Relaxed structures from a DFT study of the bcc Mo(110) / about 20 Å of melt-quenched TaN / bcc Mo(110) junction

They can include metastable forms and reference structures, such as a clean host or a free molecule. Learned potentials proposed many of the starting structures, and made any amorphous part.

One of the parted halves (Mo60N61Ta61), relaxed in r2SCAN with the first 24 atoms held:
182
Lattice="8.9117 0 0 -4.4559 9.4523 0 0 0 53" pbc="T T F"
Mo 1.078 0.209 44.451
Mo 5.534 0.209 44.451
Mo 3.306 1.785 44.451
Mo 7.762 1.785 44.451
Mo 1.078 3.36 44.451
Mo 5.534 3.36 44.451
Mo -1.15 4.936 44.451
Mo 3.306 4.936 44.451
Mo 1.078 6.511 44.451
Mo 5.534 6.511 44.451
Mo -1.15 8.086 44.451
Mo 3.306 8.086 44.451
Mo 3.306 0.209 46.678
Mo 7.762 0.209 46.678
Mo 1.078 1.785 46.678
Mo 5.534 1.785 46.678
Mo -1.15 3.36 46.678
Mo 3.306 3.36 46.678
Mo 1.078 4.936 46.678
Mo 5.534 4.936 46.678
Mo -1.15 6.511 46.678
Mo 3.306 6.511 46.678
Mo -3.378 8.086 46.678
Mo 1.078 8.086 46.678
N 8.392 0.369 19.243
N 4.917 1.232 19.765
N 0.665 7.952 19.869
N 4.731 4.464 19.985
Ta 2.04 9.431 19.978
N 1.932 1.207 20.141
Ta 3.592 2.747 20.201
Ta 0.021 2.118 20.365
Ta -0.92 9.243 20.36
N -0.559 4.203 20.454
Ta -3.858 8.788 20.459
Ta -0.385 6.371 20.617
Ta 3.762 6.032 20.82
Ta 6.384 3.881 20.991
N 7.059 1.806 21.148
N 1.761 5.954 21.123
N 3.354 8.304 21.495
N 2.538 3.453 21.701
Ta 5.196 1.406 22.028
Ta 1.409 7.768 22.15
Ta 0.718 4.415 22.286
Ta 2.26 1.364 22.416
N 0.417 2.34 22.36
N 4.313 5.632 22.594
N -0.156 6.43 22.629
Ta 8.123 0.734 22.765
Ta -1.622 7.955 22.829
N 5.725 3.371 22.865
N -3.394 9.119 22.991
Ta 3.734 3.685 23.365
Ta 4.257 7.539 23.376
N 6.213 0.656 23.783
N -0.94 4.27 23.83
Ta 6.103 5.322 23.798
N 1.71 4.673 24.128
N 2.137 7.346 24.133
Ta 6.813 2.573 24.498
Ta -0.043 5.928 24.649
Ta 4.309 0.612 24.735
N -1.141 8.201 24.799
N -0.284 1.393 24.909
N 4.529 4.806 25.041
Ta 1.457 0.004 25.114
Ta 1.454 2.924 25.153
N 4.449 7.705 25.428
Ta 2.691 8.974 25.438
Ta 2.816 5.999 25.549
N -1.834 5.987 25.683
N 2.749 1.382 26.011
Ta 4.216 3.031 26.089
N 6.385 2.902 26.466
N 0.787 8.95 26.478
N 2.414 4.137 26.567
N 0.719 6.234 26.622
Ta -0.912 7.742 26.788
Ta -0.564 1.904 26.934
Ta 6.432 4.847 27.098
Ta 4.916 7.995 27.415
Ta 5.854 1.162 27.575
N 3.171 9.115 27.606
Ta 0.656 4.287 27.854
Ta 2.208 1.564 28.037
N 4.189 2.391 28.017
Ta 1.76 7.466 28.01
N 5.225 6.08 28.103
Ta 3.535 4.803 28.17
N -1.213 5.047 28.587
N -0.177 7.888 28.877
N 2.06 3.337 29.266
Ta 8.225 0.497 29.512
N 3.1 6.255 29.534
Ta -2.063 8.631 29.533
N 6.22 1.413 29.583
Ta 7.308 3.288 29.776
N 4.911 8.187 29.886
N 3.237 0.957 29.983
Ta 4.494 2.656 30.055
Ta 5.334 5.822 30.213
Ta -0.564 6.19 30.159
Ta 1.784 4.987 30.511
Ta 0.729 9.236 30.585
N -0.399 2.022 30.997
Ta 3.119 7.625 30.974
Ta 1.686 1.941 31.094
N 4.274 4.304 31.225
N -1.984 4.889 31.275
N -0.814 7.983 31.445
N 5.179 1.505 31.939
N 4.625 6.772 32.048
N 1.661 3.816 32.127
Ta -0.427 3.91 32.334
N 1.76 0.394 32.421
Ta 7.234 1.089 32.435
N 1.89 8.552 32.436
Ta -2.681 7.851 32.54
Ta 5.648 3.52 32.65
Ta 0.444 7.125 32.839
Ta 3.46 5.213 32.923
Ta 3.552 1.272 33.197
N 3.649 3.225 33.599
N -0.092 2.248 33.665
N -1.417 6.855 33.716
N 0.272 5.068 33.995
N 5.33 5.015 34.142
Ta 1.674 3.361 34.24
N 2.932 6.547 34.332
N -3.597 8.125 34.365
Ta 0.894 0.686 34.609
Ta 2.893 8.541 34.662
Ta -1.651 5.108 35
Ta 7.246 2.204 35.052
N 0.834 7.974 35.125
Ta 5.02 0.547 35.434
Ta -1.487 8.09 35.404
Ta 4.448 3.422 35.475
Ta 1.291 6 35.495
Ta 4.73 6.483 35.482
N 2.309 4.028 36.026
N 1.837 0.104 36.442
N -0.32 1.67 36.411
N 6.33 3.559 36.375
N 3.847 8.077 36.508
Mo 7.525 0.218 37.532
Mo 0.921 8.048 37.619
Mo 5.421 1.885 37.747
Mo -1.047 3.27 37.734
Mo 5.524 4.945 37.727
Mo -1.21 6.464 37.659
Mo 1.17 1.675 37.756
Mo 1.061 4.834 37.796
Mo -3.389 8.09 37.764
Mo 3.356 0.211 37.852
Mo 3.248 3.418 37.904
Mo 3.218 6.62 37.886
Mo 1.032 0.225 39.954
Mo 5.562 0.208 39.964
Mo 3.311 1.782 40.042
Mo 7.764 1.792 39.96
Mo 1.062 3.358 40.032
Mo 5.551 3.368 40.004
Mo -1.162 4.948 39.974
Mo 3.306 4.927 40.034
Mo 1.021 6.52 39.961
Mo 5.524 6.526 40.012
Mo -1.156 8.084 39.966
Mo 3.282 8.096 39.975
Mo 3.296 0.2 42.206
Mo 7.761 0.207 42.221
Mo 1.071 1.781 42.225
Mo 5.543 1.782 42.22
Mo -1.152 3.365 42.221
Mo 3.317 3.363 42.233
Mo 1.079 4.937 42.222
Mo 5.541 4.934 42.225
Mo -1.143 6.507 42.223
Mo 3.289 6.517 42.23
Mo -3.378 8.078 42.222
Mo 1.073 8.087 42.21

One of the parted halves (Mo60N40Ta38), relaxed in r2SCAN with the first 24 atoms held:
138
Lattice="8.9117 0 0 -4.4559 9.4523 0 0 0 53" pbc="T T F"
Mo 2.228 0 6.5
Mo 6.684 0 6.5
Mo 0 1.575 6.5
Mo 4.456 1.575 6.5
Mo 2.228 3.151 6.5
Mo 6.684 3.151 6.5
Mo 0 4.726 6.5
Mo 4.456 4.726 6.5
Mo -2.228 6.302 6.5
Mo 2.228 6.302 6.5
Mo 0 7.877 6.5
Mo 4.456 7.877 6.5
Mo 0 0 8.728
Mo 4.456 0 8.728
Mo 2.228 1.575 8.728
Mo 6.684 1.575 8.728
Mo 0 3.151 8.728
Mo 4.456 3.151 8.728
Mo -2.228 4.726 8.728
Mo 2.228 4.726 8.728
Mo 0 6.302 8.728
Mo 4.456 6.302 8.728
Mo -2.228 7.877 8.728
Mo 2.228 7.877 8.728
Mo 2.221 0.002 10.96
Mo 6.689 0.004 10.965
Mo -0.001 1.579 10.962
Mo 4.452 1.567 10.955
Mo 6.683 3.146 10.964
Mo 2.227 3.152 10.962
Mo 0.008 4.72 10.957
Mo 4.451 4.719 10.952
Mo -2.218 6.304 10.958
Mo 2.222 6.305 10.96
Mo 0 7.876 10.958
Mo 4.46 7.878 10.951
Mo -2.214 4.703 13.134
Mo 4.457 6.309 13.146
Mo 4.452 0.019 13.183
Mo 8.901 0.018 13.201
Mo 2.222 1.577 13.211
Mo 6.661 1.569 13.198
Mo 4.446 3.143 13.19
Mo -0.004 3.157 13.214
Mo 2.223 4.722 13.188
Mo 0.007 6.302 13.2
Mo -2.223 7.885 13.182
Mo 2.209 7.893 13.187
Mo 4.58 4.685 15.327
Mo 4.39 7.812 15.323
Mo -0.039 1.588 15.39
Mo 4.399 1.576 15.445
Mo 6.695 3.103 15.435
Mo -2.307 6.301 15.378
Mo 0.068 7.883 15.432
Mo 6.669 0.003 15.518
Mo 2.151 3.237 15.479
Mo -0.13 4.842 15.472
Mo 2.333 6.266 15.451
Mo -2.226 9.427 15.468
N 3.158 4.812 16.809
N 0.697 6.419 16.774
N -3.043 7.634 16.923
Ta 4.554 9.146 17.583
Ta 4.293 0.192 17.743
Ta 1.859 1.714 17.675
Ta 4.197 3.187 17.789
Ta -2.029 4.415 17.791
Ta -1.219 6.994 17.772
Ta 1.349 4.754 17.902
Ta 4.491 6.186 17.888
Ta 2.083 7.788 17.871
Ta 6.909 1.709 18.014
N -0.063 1.433 18.787
N 2.407 0.064 18.926
N 5.073 1.636 18.932
N -0.463 5.219 19.047
N 2.237 3.174 19.091
N 2.554 6.051 19.125
N 0.379 7.93 19.083
N 4.117 8.02 19.235
N 6.971 3.188 19.728
Ta 0.132 3.156 20.058
Ta 0.694 0.171 20.37
Ta 3.157 4.371 20.441
Ta 0.79 6.226 20.445
Ta -0.982 8.743 20.381
Ta -2.146 5.127 20.602
Ta 5.223 2.436 20.81
N 4.767 5.77 20.992
Ta 3.459 7.295 21.036
N 4.612 0.549 21.314
N -1.19 6.902 21.253
N 3.354 9.406 21.357
N 0.461 1.973 21.544
N -0.202 4.698 21.686
N 3.426 3.018 21.972
N 6.094 3.932 22.105
N 1.528 7.33 22.134
Ta 6.239 0.047 22.418
Ta -2.603 7.875 22.508
Ta 3.133 0.942 22.876
Ta 0.269 0.536 23.08
Ta 4.927 5.46 23.093
Ta -0.251 6.328 23.17
N 4.317 7.586 23.247
Ta -0.048 3.377 23.255
N -0.798 8.378 23.421
N 7.507 1.52 23.627
Ta 6.013 2.761 23.66
N 1.558 2.021 23.847
N 1.279 4.951 23.896
Ta 2.863 3.72 23.963
N -2.325 6.275 24.012
Ta 2.444 6.812 24.145
N 1.827 8.87 24.337
N 4.475 1.565 24.358
N 4.793 4.095 24.801
Ta -0.153 9.068 25.213
Ta -3.567 7.678 25.263
Ta -2.059 4.639 25.464
N 0.204 0.248 25.578
Ta 7.205 0.67 25.624
Ta 1.973 1.171 25.661
N 0.467 6.894 25.654
N 6.639 2.566 25.941
N 3.435 7.442 26.004
N 2.59 3.233 26.098
Ta 0.961 4.749 26.069
Ta 4.654 2.321 26.192
N -1.914 8.597 26.195
Ta 3.852 5.305 26.29
N 5.708 6.11 26.698
N 5.75 0.04 26.916
Ta -1.296 6.708 26.883
Ta 1.847 7.466 27.017
N -0.698 4.805 27.063
N 2.223 5.571 27.537

One of the parted halves (Mo60N30Ta32), relaxed in r2SCAN with the first 24 atoms held:
122
Lattice="8.9117 0 0 -4.4559 9.4523 0 0 0 53" pbc="T T F"
Mo 1.269 0.852 44.257
Mo 5.725 0.852 44.257
Mo -0.959 2.428 44.257
Mo 3.497 2.428 44.257
Mo 1.269 4.003 44.257
Mo 5.725 4.003 44.257
Mo -0.959 5.578 44.257
Mo 3.497 5.578 44.257
Mo -3.187 7.154 44.257
Mo 1.269 7.154 44.257
Mo -0.959 8.729 44.257
Mo 3.497 8.729 44.257
Mo 3.497 0.852 46.485
Mo 7.953 0.852 46.485
Mo 1.269 2.428 46.485
Mo 5.725 2.428 46.485
Mo -0.959 4.003 46.485
Mo 3.497 4.003 46.485
Mo 1.269 5.578 46.485
Mo 5.725 5.578 46.485
Mo -0.959 7.154 46.485
Mo 3.497 7.154 46.485
Mo -3.187 8.729 46.485
Mo 1.269 8.729 46.485
N 1.777 1.626 27.878
Ta 0.664 0.003 28.014
N 5.879 4.674 28.145
Ta 6.692 2.726 28.224
N 7.91 1.085 28.327
N -0.18 3.762 28.427
N 4.707 2.322 28.577
N -1.03 6.267 28.839
Ta -3.006 6.597 28.775
Ta 0.838 5.503 28.904
N -2.054 8.595 28.927
Ta 3.214 1.063 29.125
Ta 4.162 4.235 29.141
N 4.243 8.006 29.116
N 1.506 7.477 29.219
Ta 0.616 2.289 29.538
Ta 2.372 9.36 29.695
Ta -1.525 4.485 30.015
Ta -0.46 7.734 30.139
N 2.219 4.841 30.162
N 4.827 0.226 30.268
Ta 3.167 6.744 30.305
N 2.549 2.235 30.505
Ta 5.441 2.295 30.72
Ta -3.32 8.556 30.805
N 0.418 1.148 31.331
N 6.804 1.012 31.569
Ta 5.407 5.623 31.715
N 6.529 3.779 31.755
Ta 3.12 3.899 31.851
Ta 0.734 5.278 31.967
N 0.323 7.439 32.031
N 4.377 7.496 32.03
Ta -0.626 2.778 32.33
Ta 2.215 1.128 32.461
Ta 0.749 9.429 32.525
N 4.172 2.124 32.575
Ta 3.676 9.401 32.65
N 1.347 3.21 33.025
Ta -1.484 7.357 32.957
Ta 2.841 6.735 33.187
Ta 5.586 3.487 33.59
N -2.611 5.669 33.679
N -0.962 9.339 33.673
N 1.031 5.75 34.029
N 2.093 8.677 34.027
N 0.793 0.051 34.087
N -1.394 3.069 34.328
Ta 3.847 1.687 34.745
Ta 0.463 2.021 34.799
Ta -0.842 5.112 34.842
Ta 2.277 4.286 34.87
Ta 4.665 5.776 34.975
Ta 6.639 1.298 35.076
N -0.917 7.161 35.241
Ta -2.18 8.748 35.262
Ta 1.185 7.252 35.413
Ta 3.826 8.575 35.373
N 0.483 3.916 36.119
N 5.008 0.823 36.249
N 2.747 2.56 36.201
N 5.25 7.288 36.272
Mo 3.651 4 37.413
Mo 3.371 0.882 37.499
Mo 5.806 2.427 37.546
Mo 1.299 5.512 37.473
Mo -0.828 7.154 37.474
Mo 8.062 0.882 37.583
Mo 1.189 2.479 37.567
Mo -1.036 4.006 37.595
Mo 5.785 5.591 37.557
Mo 3.471 7.1 37.624
Mo 1.317 8.844 37.569
Mo -3.192 8.706 37.75
Mo 5.723 0.848 39.78
Mo -0.968 2.43 39.817
Mo 3.501 2.428 39.773
Mo 1.303 3.996 39.77
Mo 5.708 4.004 39.81
Mo -0.931 5.563 39.767
Mo 3.502 5.569 39.78
Mo -3.162 7.131 39.832
Mo 1.27 7.133 39.804
Mo -0.937 8.711 39.799
Mo 3.489 8.724 39.818
Mo 1.284 0.867 39.866
Mo 3.512 0.857 42.029
Mo 7.936 0.856 42.037
Mo 1.272 2.434 42.022
Mo 5.719 2.431 42.026
Mo -0.951 4.008 42.019
Mo 3.489 4.008 42.024
Mo 1.265 5.581 42.023
Mo 5.734 5.575 42.028
Mo -0.958 7.158 42.03
Mo 3.507 7.152 42.025
Mo -3.186 8.734 42.042
Mo 1.269 8.728 42.028

One of the parted halves (Mo60N11Ta10), relaxed in r2SCAN with the first 24 atoms held:
81
Lattice="8.9117 0 0 -4.4559 9.4523 0 0 0 53" pbc="T T F"
Mo 2.228 0 6.5
Mo 6.684 0 6.5
Mo 0 1.575 6.5
Mo 4.456 1.575 6.5
Mo 2.228 3.151 6.5
Mo 6.684 3.151 6.5
Mo 0 4.726 6.5
Mo 4.456 4.726 6.5
Mo -2.228 6.302 6.5
Mo 2.228 6.302 6.5
Mo 0 7.877 6.5
Mo 4.456 7.877 6.5
Mo 0 0 8.728
Mo 4.456 0 8.728
Mo 2.228 1.575 8.728
Mo 6.684 1.575 8.728
Mo 0 3.151 8.728
Mo 4.456 3.151 8.728
Mo -2.228 4.726 8.728
Mo 2.228 4.726 8.728
Mo 0 6.302 8.728
Mo 4.456 6.302 8.728
Mo -2.228 7.877 8.728
Mo 2.228 7.877 8.728
Mo 0.003 7.877 10.94
Mo -0.009 1.567 10.972
Mo 4.462 1.577 10.96
Mo 2.221 3.144 10.951
Mo 6.68 3.15 10.955
Mo -0.001 4.717 10.959
Mo 4.445 4.735 10.967
Mo -2.228 6.292 10.958
Mo 2.229 6.295 10.959
Mo 4.46 7.879 10.96
Mo -2.236 9.442 10.951
Mo 2.24 9.447 10.95
Mo 4.452 0.012 13.141
Mo 4.436 3.196 13.146
Mo 2.225 1.569 13.175
Mo 6.687 1.589 13.204
Mo -0.015 3.146 13.194
Mo 2.2 4.747 13.194
Mo 6.672 4.746 13.202
Mo -0.027 6.281 13.179
Mo 4.458 6.304 13.217
Mo -2.237 7.898 13.162
Mo 2.249 7.879 13.159
Mo -4.448 9.446 13.239
Mo 0.087 7.933 15.222
Mo 6.649 3.11 15.328
Mo 2.17 3.204 15.308
Mo 4.35 1.585 15.365
Mo 2.181 6.266 15.407
Mo 2.246 9.423 15.448
Mo -0.044 4.702 15.549
Mo -2.211 6.312 15.452
Mo 4.38 7.774 15.451
Mo 0.131 1.53 15.559
Mo 4.389 4.641 15.555
Mo -2.171 9.4 15.551
N 7.302 1.695 16.624
N 5.098 2.988 16.708
N -2.821 7.866 16.76
N 0.779 3.137 16.97
N 3.701 0.633 17.095
N 1.15 8.487 17.136
N -1.592 5.407 17.226
Ta -0.024 6.776 17.514
Ta 5.722 1.039 17.811
Ta 2.503 1.976 17.819
Ta 1.806 4.831 17.892
Ta 5.354 6.307 17.963
Ta -3.906 9.12 17.976
Ta 2.733 7.596 18.059
Ta -0.515 2.185 18.345
Ta 4.609 3.772 18.458
N 7.54 0.137 18.616
N 3.507 5.684 18.621
N 6.453 2.911 19.004
Ta -1.514 4.691 18.994
N 1.159 1.248 19.053

One of the parted halves (Mo60N59Ta60), relaxed in r2SCAN with the first 24 atoms held:
179
Lattice="8.9117 0 0 -4.4559 9.4523 0 0 0 53" pbc="T T F"
Mo 2.615 0.253 44.248
Mo 7.071 0.253 44.248
Mo 0.387 1.829 44.248
Mo 4.843 1.829 44.248
Mo 2.615 3.404 44.248
Mo 7.071 3.404 44.248
Mo 0.387 4.98 44.248
Mo 4.843 4.98 44.248
Mo -1.84 6.555 44.248
Mo 2.615 6.555 44.248
Mo 0.387 8.13 44.248
Mo 4.843 8.13 44.248
Mo 0.387 0.253 46.476
Mo 4.843 0.253 46.476
Mo 2.615 1.829 46.476
Mo 7.071 1.829 46.476
Mo 0.387 3.404 46.476
Mo 4.843 3.404 46.476
Mo -1.84 4.98 46.476
Mo 2.615 4.98 46.476
Mo 0.387 6.555 46.476
Mo 4.843 6.555 46.476
Mo -1.84 8.13 46.476
Mo 2.615 8.13 46.476
Ta -1 8.226 19.104
N 0.596 7.101 19.216
N 4.589 0.27 19.499
N -2.956 8.182 19.553
Ta 1.659 8.608 20.361
Ta 0.625 0.11 20.731
N 3.752 3.322 20.728
Ta 1.749 2.715 20.896
Ta 0.041 6.329 20.971
Ta 4.242 1.315 21.113
Ta -2.984 6.842 21.091
N -0.158 2.043 21.184
Ta 3.233 5.331 21.203
N -1.65 5.174 21.261
N 1.217 4.612 21.464
Ta 5.619 3.819 21.599
N 2.301 0.971 21.689
N 1.961 7.09 21.81
Ta 7.09 1.179 22.016
Ta -0.539 3.712 22.348
Ta 3.727 7.965 22.732
N 5.23 2.09 22.759
N -3.328 7.118 23.231
Ta 0.652 8.357 23.158
Ta -2.218 9.011 23.182
Ta -1.433 6.203 23.425
N 6.372 4.3 23.543
Ta 1.555 5.789 23.489
Ta 4.418 5.206 23.652
N 2.376 9.415 23.858
N -0.026 4.617 24.16
N 1.3 2.112 24.321
N 3.996 0.292 24.443
Ta -0.227 0.843 24.613
Ta 5.618 1.578 24.607
N 2.815 4.576 24.722
N 1.014 7.244 25.203
N -2.803 9.069 25.207
Ta -1.827 4.244 25.447
Ta 5.145 7.187 25.42
N -1.743 6.456 25.495
Ta 2.692 1.427 25.614
N 7.406 2.234 25.551
Ta 1.19 3.719 25.633
Ta -0.702 8.168 25.852
Ta 2.602 8.383 25.885
N 4.421 2.513 26.031
N 3.426 6.549 26.49
Ta 4.037 4.482 26.6
N -0.187 4.799 26.813
N 5.931 0.312 26.955
N 0.847 2.078 27.105
N 6.066 4.329 27.105
Ta 1.42 6.229 27.203
Ta -3.411 9.24 27.251
N 3.091 0.381 27.368
Ta 7.665 1.477 27.55
N 2.222 4.314 27.572
Ta -1.851 6.222 27.562
Ta 4.652 1.639 27.932
N -0.053 7.502 28.083
Ta 4.27 6.945 28.349
Ta 0.457 3.679 28.428
N 3.731 9.027 28.408
N -2.804 7.677 28.755
Ta 1.701 8.699 28.832
Ta 5.735 4.052 29.055
N 2.326 6.667 29.132
N -1.257 5.123 29.32
Ta -1.32 8.957 29.255
N -0.606 2.198 29.528
Ta 3.135 4.566 29.62
N 4.782 0.507 29.971
Ta 0.423 6.377 29.985
Ta -0.041 0.341 30.284
N 1.136 4.407 30.307
N 1.938 0.682 30.491
Ta 6.347 1.701 30.498
Ta -2.673 6.351 30.556
Ta 3.482 1.942 30.921
Ta -0.811 3.84 31.01
N -1.01 7.72 31.022
N 4.91 7.737 31.139
N 2.62 9.247 31.361
N 3.52 5.336 31.627
N 1.311 6.827 31.93
Ta 5.039 3.998 32.009
Ta 0.583 8.946 32.012
N -2.146 5.103 32.193
Ta 3.331 7.277 32.308
Ta -2.479 8.888 32.299
N 0.32 2.797 32.412
Ta 1.705 4.389 32.385
Ta -0.64 6.435 32.719
Ta 8.235 0.909 32.913
N 3.244 2.941 32.86
Ta -1.291 3.632 33.656
N 1.191 0.681 33.865
N -2.157 7.508 33.861
N 5.039 0.391 33.977
N 3.166 8.634 33.999
Ta 3.164 1.381 34.099
N 5.597 3.773 34.103
N 2.052 5.244 34.198
N 4.332 6.431 34.15
Ta -2.646 5.808 34.855
Ta -0.398 8.187 34.891
Ta -3.817 8.347 34.938
Ta 3.722 4.285 34.975
Ta 5.965 1.841 35.076
Ta 2.513 7.014 35.16
Ta 0.328 5.006 35.306
Ta 0.443 1.916 35.442
N 4.039 2.344 35.743
N -1.095 3.248 35.917
N 1.722 3.485 36.119
N -1.088 6.399 36.171
N 1.192 8.233 36.273
N 5.301 4.908 36.385
Mo 2.643 1.777 37.319
Mo -1.974 7.995 37.42
Mo 0.385 0.231 37.533
Mo 7.058 1.835 37.541
Mo 4.798 3.331 37.543
Mo -1.828 4.906 37.547
Mo 2.504 4.945 37.545
Mo 4.728 6.516 37.497
Mo 4.846 0.182 37.552
Mo 0.466 6.627 37.573
Mo 0.329 3.435 37.727
Mo 2.71 8.168 37.678
Mo 2.601 0.242 39.734
Mo -1.849 6.554 39.743
Mo 7.073 0.26 39.825
Mo 0.41 1.811 39.797
Mo 4.822 1.816 39.803
Mo 2.624 3.385 39.761
Mo 7.028 3.392 39.82
Mo 0.38 4.994 39.819
Mo 4.832 4.985 39.792
Mo 2.613 6.563 39.8
Mo 4.872 8.134 39.809
Mo 0.36 8.154 39.775
Mo 0.396 0.246 42.022
Mo 4.836 0.259 42.017
Mo 2.614 1.821 42.012
Mo 7.08 1.827 42.02
Mo 0.391 3.395 42.017
Mo 4.833 3.398 42.025
Mo -1.845 4.981 42.025
Mo 2.619 4.973 42.024
Mo 0.38 6.559 42.025
Mo 4.847 6.553 42.007
Mo -1.83 8.133 42.02
Mo 2.61 8.131 42.021

One of the parted halves (Mo60N59Ta60, net moment 0.3 μB), relaxed in r2SCAN with the first 24 atoms held:
179
Lattice="8.9117 0 0 -4.4559 9.4523 0 0 0 53" pbc="T T F"
Mo 2.615 0.253 44.248
Mo 7.071 0.253 44.248
Mo 0.387 1.829 44.248
Mo 4.843 1.829 44.248
Mo 2.615 3.404 44.248
Mo 7.071 3.404 44.248
Mo 0.387 4.98 44.248
Mo 4.843 4.98 44.248
Mo -1.84 6.555 44.248
Mo 2.615 6.555 44.248
Mo 0.387 8.13 44.248
Mo 4.843 8.13 44.248
Mo 0.387 0.253 46.476
Mo 4.843 0.253 46.476
Mo 2.615 1.829 46.476
Mo 7.071 1.829 46.476
Mo 0.387 3.404 46.476
Mo 4.843 3.404 46.476
Mo -1.84 4.98 46.476
Mo 2.615 4.98 46.476
Mo 0.387 6.555 46.476
Mo 4.843 6.555 46.476
Mo -1.84 8.13 46.476
Mo 2.615 8.13 46.476
Ta -1.006 8.183 19.078
N 0.631 7.088 19.259
N 4.553 0.246 19.504
N -2.956 8.201 19.57
Ta 1.64 8.603 20.374
N 3.749 3.324 20.721
Ta 0.607 0.088 20.764
Ta 1.749 2.74 20.862
Ta 0.047 6.297 20.981
Ta 4.236 1.305 21.121
Ta -2.965 6.828 21.094
N -0.162 2.047 21.166
Ta 3.245 5.349 21.22
N -1.646 5.154 21.267
N 1.24 4.586 21.55
Ta 5.612 3.812 21.594
N 2.29 0.969 21.661
N 1.976 7.081 21.827
Ta 7.081 1.181 22.014
Ta -0.555 3.703 22.37
Ta 3.739 7.974 22.743
N 5.223 2.099 22.765
Ta 0.647 8.366 23.131
N -3.315 7.122 23.234
Ta -2.215 9.023 23.18
Ta -1.426 6.2 23.433
N 6.389 4.293 23.54
Ta 1.569 5.798 23.512
Ta 4.435 5.204 23.652
N 2.374 9.416 23.853
N -0.02 4.622 24.172
N 1.308 2.11 24.307
N 4 0.292 24.442
Ta -0.225 0.845 24.612
Ta 5.621 1.578 24.606
N 2.832 4.569 24.718
N 1.018 7.248 25.192
N -2.8 9.073 25.208
Ta -1.818 4.242 25.45
Ta 5.152 7.188 25.425
N -1.737 6.459 25.498
Ta 2.694 1.428 25.613
N 7.405 2.232 25.552
Ta 1.2 3.721 25.636
Ta -0.692 8.17 25.853
Ta 2.609 8.384 25.889
N 4.424 2.509 26.034
N 3.431 6.547 26.488
Ta 4.049 4.483 26.6
N -0.181 4.796 26.818
N 5.932 0.31 26.958
N 0.849 2.077 27.094
N 6.075 4.324 27.109
Ta 1.425 6.227 27.201
Ta -3.408 9.24 27.251
N 3.094 0.382 27.369
Ta 7.668 1.475 27.55
N 2.23 4.311 27.569
Ta -1.845 6.222 27.564
Ta 4.654 1.638 27.933
N -0.05 7.501 28.08
Ta 4.273 6.943 28.348
Ta 0.465 3.677 28.427
N 3.732 9.024 28.404
N -2.802 7.676 28.756
Ta 1.704 8.697 28.834
Ta 5.741 4.051 29.058
N 2.33 6.665 29.132
N -1.252 5.123 29.322
Ta -1.316 8.955 29.255
N -0.601 2.197 29.525
Ta 3.141 4.565 29.617
N 4.786 0.505 29.974
Ta 0.427 6.375 29.986
Ta -0.038 0.338 30.284
N 1.141 4.405 30.306
N 1.941 0.682 30.489
Ta 6.352 1.698 30.498
Ta -2.672 6.35 30.558
Ta 3.485 1.941 30.918
Ta -0.806 3.836 31.01
N -1.007 7.718 31.022
N 4.915 7.738 31.141
N 2.622 9.243 31.36
N 3.526 5.337 31.627
N 1.315 6.824 31.931
Ta 5.042 3.996 32.009
Ta 0.586 8.945 32.013
N -2.141 5.099 32.192
Ta 3.334 7.277 32.309
Ta -2.475 8.888 32.298
N 0.324 2.8 32.416
Ta 1.709 4.393 32.385
Ta -0.638 6.434 32.72
Ta 8.239 0.91 32.912
N 3.246 2.942 32.857
Ta -1.289 3.632 33.659
N 1.194 0.682 33.865
N -2.154 7.507 33.86
N 5.042 0.391 33.978
N 3.17 8.637 34
Ta 3.167 1.382 34.096
N 5.599 3.776 34.104
N 2.055 5.246 34.199
N 4.334 6.433 34.152
Ta -2.643 5.81 34.858
Ta -0.396 8.188 34.891
Ta -3.813 8.349 34.938
Ta 3.724 4.288 34.978
Ta 5.967 1.843 35.076
Ta 2.515 7.017 35.161
Ta 0.331 5.007 35.306
Ta 0.446 1.918 35.441
N 4.04 2.346 35.741
N -1.094 3.247 35.916
N 1.724 3.486 36.118
N -1.086 6.401 36.171
N 1.193 8.235 36.273
N 5.304 4.909 36.387
Mo 2.645 1.778 37.319
Mo -1.973 7.996 37.42
Mo 0.386 0.232 37.533
Mo 7.06 1.836 37.542
Mo 4.8 3.331 37.544
Mo -1.827 4.908 37.548
Mo 2.505 4.947 37.546
Mo 4.729 6.517 37.498
Mo 4.847 0.183 37.553
Mo 0.467 6.628 37.574
Mo 0.33 3.435 37.727
Mo 2.711 8.168 37.678
Mo 2.601 0.242 39.734
Mo -1.848 6.554 39.743
Mo 7.074 0.26 39.826
Mo 0.411 1.812 39.797
Mo 4.823 1.817 39.803
Mo 2.625 3.385 39.761
Mo 7.029 3.393 39.821
Mo 0.381 4.994 39.82
Mo 4.833 4.985 39.792
Mo 2.613 6.564 39.8
Mo 4.873 8.134 39.809
Mo 0.361 8.154 39.775
Mo 0.396 0.246 42.022
Mo 4.837 0.26 42.018
Mo 2.614 1.821 42.013
Mo 7.08 1.827 42.02
Mo 0.392 3.396 42.017
Mo 4.833 3.398 42.025
Mo -1.845 4.982 42.025
Mo 2.62 4.973 42.024
Mo 0.38 6.559 42.025
Mo 4.847 6.553 42.007
Mo -1.83 8.133 42.02
Mo 2.61 8.131 42.021
